Relaxed structures from a DFT study of S substituting for Al at the Σ5 (210)[001] symmetric tilt grain boundary in CsCl-type RuAl

They can include metastable forms and reference structures, such as a clean host or a free molecule. Learned potentials proposed many of the starting structures, and made any amorphous part.

A slab (Al101Ru102S, net moment 1.6 μB), relaxed in r2SCAN with the first 36 atoms held:
204
Lattice="8.9491 0 0 0 13.3405 0 0 0 34.93" pbc="T T F"
Al 1.495 3.651 14.6
Al 4.478 3.651 14.6
Al 7.461 3.651 14.6
Ru 0.003 8.196 14.879
Ru 2.986 8.196 14.879
Ru 5.969 8.196 14.879
Ru 0.003 1.522 14.97
Ru 2.986 1.522 14.97
Ru 5.969 1.522 14.97
Al 1.495 12.817 15.51
Al 4.478 12.817 15.51
Al 7.461 12.817 15.51
Ru 1.495 6.225 15.707
Ru 4.478 6.225 15.707
Ru 7.461 6.225 15.707
Ru 0.003 10.901 16.637
Ru 2.986 10.901 16.637
Ru 5.969 10.901 16.637
Al 1.495 8.833 16.731
Al 4.478 8.833 16.731
Al 7.461 8.833 16.731
Al 1.495 2.046 16.805
Al 4.478 2.046 16.805
Al 7.461 2.046 16.805
Ru 0.003 4.036 16.999
Ru 2.986 4.036 16.999
Ru 5.969 4.036 16.999
Al 1.495 5.83 18.106
Al 4.478 5.83 18.106
Al 7.461 5.83 18.106
Al 1.495 12.474 18.094
Al 4.478 12.474 18.094
Al 7.461 12.474 18.094
Ru 0.003 7.904 18.471
Ru 2.986 7.904 18.471
Ru 5.969 7.904 18.471
Al 1.494 0.7 6.54
Al 4.478 0.7 6.54
Al 7.461 0.7 6.54
Al 1.495 7.336 6.501
Al 4.478 7.336 6.501
Al 7.461 7.336 6.501
Ru 0.003 5.449 7.019
Ru 2.986 5.449 7.019
Ru 5.969 5.449 7.019
Ru 0.003 12.149 7.021
Ru 2.986 12.149 7.021
Ru 5.969 12.149 7.021
Al 1.495 3.527 7.738
Al 4.478 3.527 7.738
Al 7.461 3.527 7.738
Al 1.495 10.204 7.706
Al 4.478 10.204 7.706
Al 7.461 10.204 7.706
Ru 0.003 1.567 8.327
Ru 2.986 1.567 8.327
Ru 5.969 1.567 8.327
Ru 0.003 8.225 8.272
Ru 2.986 8.225 8.272
Ru 5.969 8.225 8.272
Al 1.495 6.178 9.001
Al 4.478 6.178 9.001
Al 7.461 6.178 9.001
Al 1.495 12.86 9.025
Al 4.478 12.86 9.025
Al 7.461 12.86 9.025
Ru 0.003 4.186 9.704
Ru 2.986 4.186 9.704
Ru 5.969 4.186 9.704
Ru 0.003 10.868 9.674
Ru 2.986 10.868 9.674
Ru 5.969 10.868 9.674
Al 1.495 8.878 10.322
Al 4.478 8.878 10.322
Al 7.461 8.878 10.322
Al 1.495 2.233 10.421
Al 4.478 2.233 10.421
Al 7.461 2.233 10.421
Ru 0.003 0.225 11
Ru 2.986 0.225 11
Ru 5.97 0.225 11
Ru 0.004 6.863 10.974
Ru 2.987 6.863 10.974
Ru 5.97 6.863 10.974
Al 1.495 4.878 11.65
Al 4.478 4.878 11.65
Al 7.461 4.878 11.65
Al 1.495 11.549 11.64
Al 4.478 11.549 11.64
Al 7.461 11.549 11.64
Ru 0.004 9.561 12.336
Ru 2.986 9.561 12.336
Ru 5.97 9.561 12.336
Ru 0.004 2.963 12.469
Ru 2.987 2.963 12.469
Ru 5.97 2.963 12.469
Al 1.495 7.555 12.891
Al 4.478 7.555 12.891
Al 7.461 7.555 12.891
Al 1.495 0.892 12.957
Al 4.478 0.893 12.957
Al 7.461 0.893 12.957
Ru 0.003 12.207 13.645
Ru 2.986 12.207 13.644
Ru 5.969 12.207 13.645
Ru 0.003 5.592 13.73
Ru 2.987 5.592 13.729
Ru 5.97 5.592 13.73
Al 1.495 10.282 14.361
Al 4.478 10.282 14.361
Al 7.461 10.282 14.361
Ru 0.003 1.187 18.534
Ru 2.986 1.187 18.534
Ru 5.969 1.187 18.535
Al 1.495 3.238 19.2
Al 4.477 3.239 19.199
Al 7.462 3.239 19.199
Al 1.495 9.861 19.257
Al 4.479 9.863 19.253
Al 7.46 9.863 19.253
Ru 0.004 5.19 19.944
Ru 2.986 5.19 19.945
Ru 5.97 5.189 19.943
Ru 0.003 11.814 19.916
Ru 2.987 11.814 19.916
Ru 5.97 11.815 19.916
Al 1.495 0.502 20.577
Al 4.477 0.502 20.58
Al 7.462 0.502 20.58
Al 1.495 7.21 20.564
Al 4.477 7.209 20.562
Al 7.462 7.209 20.562
Ru 0.004 2.502 21.192
Ru 2.986 2.502 21.192
Ru 5.969 2.504 21.191
Ru 0 9.17 21.229
Ru 2.99 9.17 21.229
Ru 5.97 9.167 21.227
Al 1.495 4.486 21.917
Al 4.478 4.485 21.915
Al 7.461 4.485 21.915
Al 1.495 11.146 21.937
Al 4.485 11.148 21.938
Al 7.455 11.148 21.939
Ru 0.002 6.515 22.577
Ru 2.989 6.515 22.577
Ru 5.97 6.513 22.57
Ru 0.007 13.145 22.569
Ru 2.983 13.145 22.569
Ru 5.97 13.149 22.571
Al 1.495 1.825 23.19
Al 4.48 1.823 23.189
Al 7.459 1.823 23.189
Al 1.495 8.499 23.21
Al 4.486 8.493 23.23
Al 7.454 8.493 23.231
Ru -0.001 3.816 23.888
Ru 2.99 3.816 23.889
Ru 5.97 3.819 23.886
Ru 2.993 10.464 23.93
Ru 5.97 10.454 23.942
Ru 8.947 10.464 23.931
Al 1.495 5.821 24.503
Al 4.486 5.826 24.511
Al 7.454 5.826 24.511
Al 1.495 12.467 24.587
Al 4.466 12.465 24.569
Al 7.473 12.464 24.569
Ru 2.994 1.109 25.179
Ru 5.97 1.112 25.185
Ru 8.945 1.109 25.179
Ru 0.013 7.793 25.351
Ru 2.979 7.793 25.35
Ru 5.97 7.78 25.383
Al 1.495 3.062 25.824
Al 4.495 3.072 25.838
Al 7.445 3.073 25.838
Al 1.496 9.856 25.836
Al 4.474 9.858 25.915
Al 7.466 9.858 25.915
Ru 0.008 5.105 26.477
Ru 2.983 5.104 26.477
Ru 5.97 5.145 26.505
Ru 5.97 11.905 26.612
Ru 0.065 11.887 26.769
Ru 2.927 11.887 26.769
Al 1.495 0.635 27.174
Al 4.464 0.554 27.191
Al 7.476 0.553 27.192
Ru 1.496 7.085 27.31
Ru 4.386 7.1 27.338
Ru 7.555 7.101 27.338
Ru 3 2.557 27.85
Ru 8.94 2.557 27.85
Ru 0.084 9.204 27.836
Ru 2.909 9.203 27.835
Ru 5.97 2.538 27.866
Ru 5.97 9.077 27.863
Al 1.496 4.472 28.379
Al 4.483 4.484 28.384
Al 7.458 4.484 28.384
Al 4.578 11.03 28.413
Al 7.363 11.03 28.413
S 1.497 11.017 28.466

A slab (Al101Ru102S, net moment 2 μB), relaxed in r2SCAN with the first 36 atoms held:
204
Lattice="8.9491 0 0 0 13.3405 0 0 0 34.93" pbc="T T F"
Al 1.495 3.651 14.6
Al 4.478 3.651 14.6
Al 7.461 3.651 14.6
Ru 0.003 8.196 14.879
Ru 2.986 8.196 14.879
Ru 5.969 8.196 14.879
Ru 0.003 1.522 14.97
Ru 2.986 1.522 14.97
Ru 5.969 1.522 14.97
Al 1.495 12.817 15.51
Al 4.478 12.817 15.51
Al 7.461 12.817 15.51
Ru 1.495 6.225 15.707
Ru 4.478 6.225 15.707
Ru 7.461 6.225 15.707
Ru 0.003 10.901 16.637
Ru 2.986 10.901 16.637
Ru 5.969 10.901 16.637
Al 1.495 8.833 16.731
Al 4.478 8.833 16.731
Al 7.461 8.833 16.731
Al 1.495 2.046 16.805
Al 4.478 2.046 16.805
Al 7.461 2.046 16.805
Ru 0.003 4.036 16.999
Ru 2.986 4.036 16.999
Ru 5.969 4.036 16.999
Al 1.495 5.83 18.106
Al 4.478 5.83 18.106
Al 7.461 5.83 18.106
Al 1.495 12.474 18.094
Al 4.478 12.474 18.094
Al 7.461 12.474 18.094
Ru 0.003 7.904 18.471
Ru 2.986 7.904 18.471
Ru 5.969 7.904 18.471
Al 1.494 0.7 6.539
Al 4.478 0.7 6.539
Al 7.461 0.7 6.539
Al 1.495 7.336 6.501
Al 4.478 7.336 6.501
Al 7.461 7.336 6.501
Ru 0.003 5.449 7.019
Ru 2.986 5.449 7.019
Ru 5.969 5.449 7.019
Ru 0.003 12.149 7.021
Ru 2.986 12.149 7.021
Ru 5.969 12.149 7.021
Al 1.495 3.527 7.737
Al 4.478 3.527 7.737
Al 7.461 3.527 7.737
Al 1.495 10.204 7.706
Al 4.478 10.204 7.706
Al 7.461 10.204 7.706
Ru 0.003 1.567 8.327
Ru 2.986 1.567 8.327
Ru 5.969 1.567 8.327
Ru 0.003 8.225 8.272
Ru 2.986 8.225 8.272
Ru 5.969 8.225 8.272
Al 1.495 6.177 9.002
Al 4.478 6.178 9.002
Al 7.461 6.178 9.002
Al 1.495 12.86 9.025
Al 4.478 12.86 9.025
Al 7.461 12.86 9.025
Ru 0.003 4.186 9.704
Ru 2.986 4.186 9.704
Ru 5.969 4.186 9.704
Ru 0.003 10.868 9.674
Ru 2.986 10.868 9.674
Ru 5.969 10.868 9.674
Al 1.495 8.878 10.322
Al 4.478 8.878 10.322
Al 7.461 8.878 10.322
Al 1.495 2.233 10.421
Al 4.478 2.233 10.421
Al 7.461 2.233 10.421
Ru 0.004 0.225 11
Ru 2.987 0.225 11
Ru 5.97 0.225 11
Ru 0.004 6.862 10.974
Ru 2.987 6.863 10.974
Ru 5.97 6.863 10.974
Al 1.495 4.878 11.65
Al 4.478 4.878 11.65
Al 7.461 4.878 11.65
Al 1.495 11.549 11.64
Al 4.478 11.549 11.64
Al 7.461 11.549 11.64
Ru 0.004 9.561 12.336
Ru 2.987 9.561 12.336
Ru 5.97 9.561 12.336
Ru 0.004 2.963 12.468
Ru 2.987 2.963 12.468
Ru 5.97 2.963 12.469
Al 1.495 7.555 12.891
Al 4.478 7.555 12.891
Al 7.461 7.555 12.891
Al 1.495 0.893 12.957
Al 4.478 0.892 12.957
Al 7.461 0.892 12.957
Ru 0.003 12.207 13.644
Ru 2.986 12.207 13.644
Ru 5.969 12.207 13.644
Ru 0.004 5.592 13.73
Ru 2.987 5.592 13.73
Ru 5.97 5.592 13.73
Al 1.495 10.282 14.361
Al 4.478 10.282 14.361
Al 7.461 10.282 14.361
Ru 0.003 1.188 18.534
Ru 2.986 1.188 18.535
Ru 5.969 1.187 18.533
Al 1.495 3.239 19.199
Al 4.477 3.239 19.198
Al 7.462 3.239 19.198
Al 1.495 9.863 19.254
Al 4.477 9.862 19.254
Al 7.462 9.862 19.256
Ru 0.004 5.19 19.944
Ru 2.986 5.19 19.943
Ru 5.97 5.19 19.942
Ru 0.004 11.812 19.917
Ru 2.986 11.813 19.917
Ru 5.97 11.812 19.918
Al 1.495 0.504 20.576
Al 4.476 0.503 20.576
Al 7.463 0.503 20.576
Al 1.495 7.209 20.561
Al 4.477 7.208 20.563
Al 7.462 7.209 20.564
Ru 0.004 2.507 21.193
Ru 2.986 2.507 21.193
Ru 5.97 2.503 21.189
Ru 0.006 9.167 21.231
Ru 2.986 9.166 21.232
Ru 5.968 9.167 21.229
Al 1.495 4.486 21.919
Al 4.479 4.489 21.91
Al 7.46 4.49 21.91
Al 1.496 11.143 21.943
Al 4.477 11.143 21.944
Al 7.462 11.142 21.943
Ru 0.008 6.517 22.576
Ru 2.983 6.516 22.575
Ru 5.969 6.517 22.576
Ru 0.003 13.144 22.562
Ru 2.987 13.144 22.562
Ru 5.97 13.146 22.562
Al 1.496 1.823 23.183
Al 4.475 1.819 23.184
Al 7.464 1.82 23.184
Al 1.499 8.493 23.239
Al 4.472 8.494 23.231
Al 7.464 8.497 23.22
Ru 2.997 3.828 23.891
Ru 5.968 3.813 23.88
Ru 8.943 3.828 23.889
Ru 0.005 10.451 23.94
Ru 2.987 10.453 23.942
Ru 5.969 10.451 23.938
Al 1.498 5.827 24.517
Al 4.463 5.837 24.505
Al 7.474 5.834 24.499
Al 1.496 12.465 24.561
Al 4.481 12.465 24.565
Al 7.459 12.466 24.566
Ru 0.003 1.114 25.178
Ru 2.991 1.111 25.181
Ru 5.969 1.124 25.176
Ru 2.991 7.777 25.389
Ru 5.979 7.796 25.358
Ru 8.941 7.785 25.372
Al 1.502 3.047 25.757
Al 4.468 3.073 25.841
Al 7.466 3.066 25.837
Al 1.496 9.849 25.923
Al 4.48 9.863 25.917
Al 7.46 9.879 25.914
Ru 5.973 5.111 26.413
Ru 0.054 5.101 26.546
Ru 2.929 5.126 26.57
Ru 0.015 11.901 26.652
Ru 2.981 11.895 26.653
Ru 5.967 11.914 26.657
Al 1.497 0.574 27.197
Al 4.469 0.56 27.199
Al 7.473 0.56 27.194
Ru 4.556 7.083 27.346
Ru 7.432 7.079 27.341
Ru 1.442 7.138 27.352
Ru 0.039 2.605 27.827
Ru 2.957 2.602 27.831
Ru 5.973 2.536 27.851
Ru 3.013 9.1 27.886
Ru 5.985 9.139 27.89
Ru 8.912 9.146 27.892
S 1.5 4.326 28.33
Al 4.575 4.512 28.355
Al 7.372 4.512 28.352
Al 1.503 11.03 28.422
Al 4.479 11.059 28.421
Al 7.454 11.091 28.428
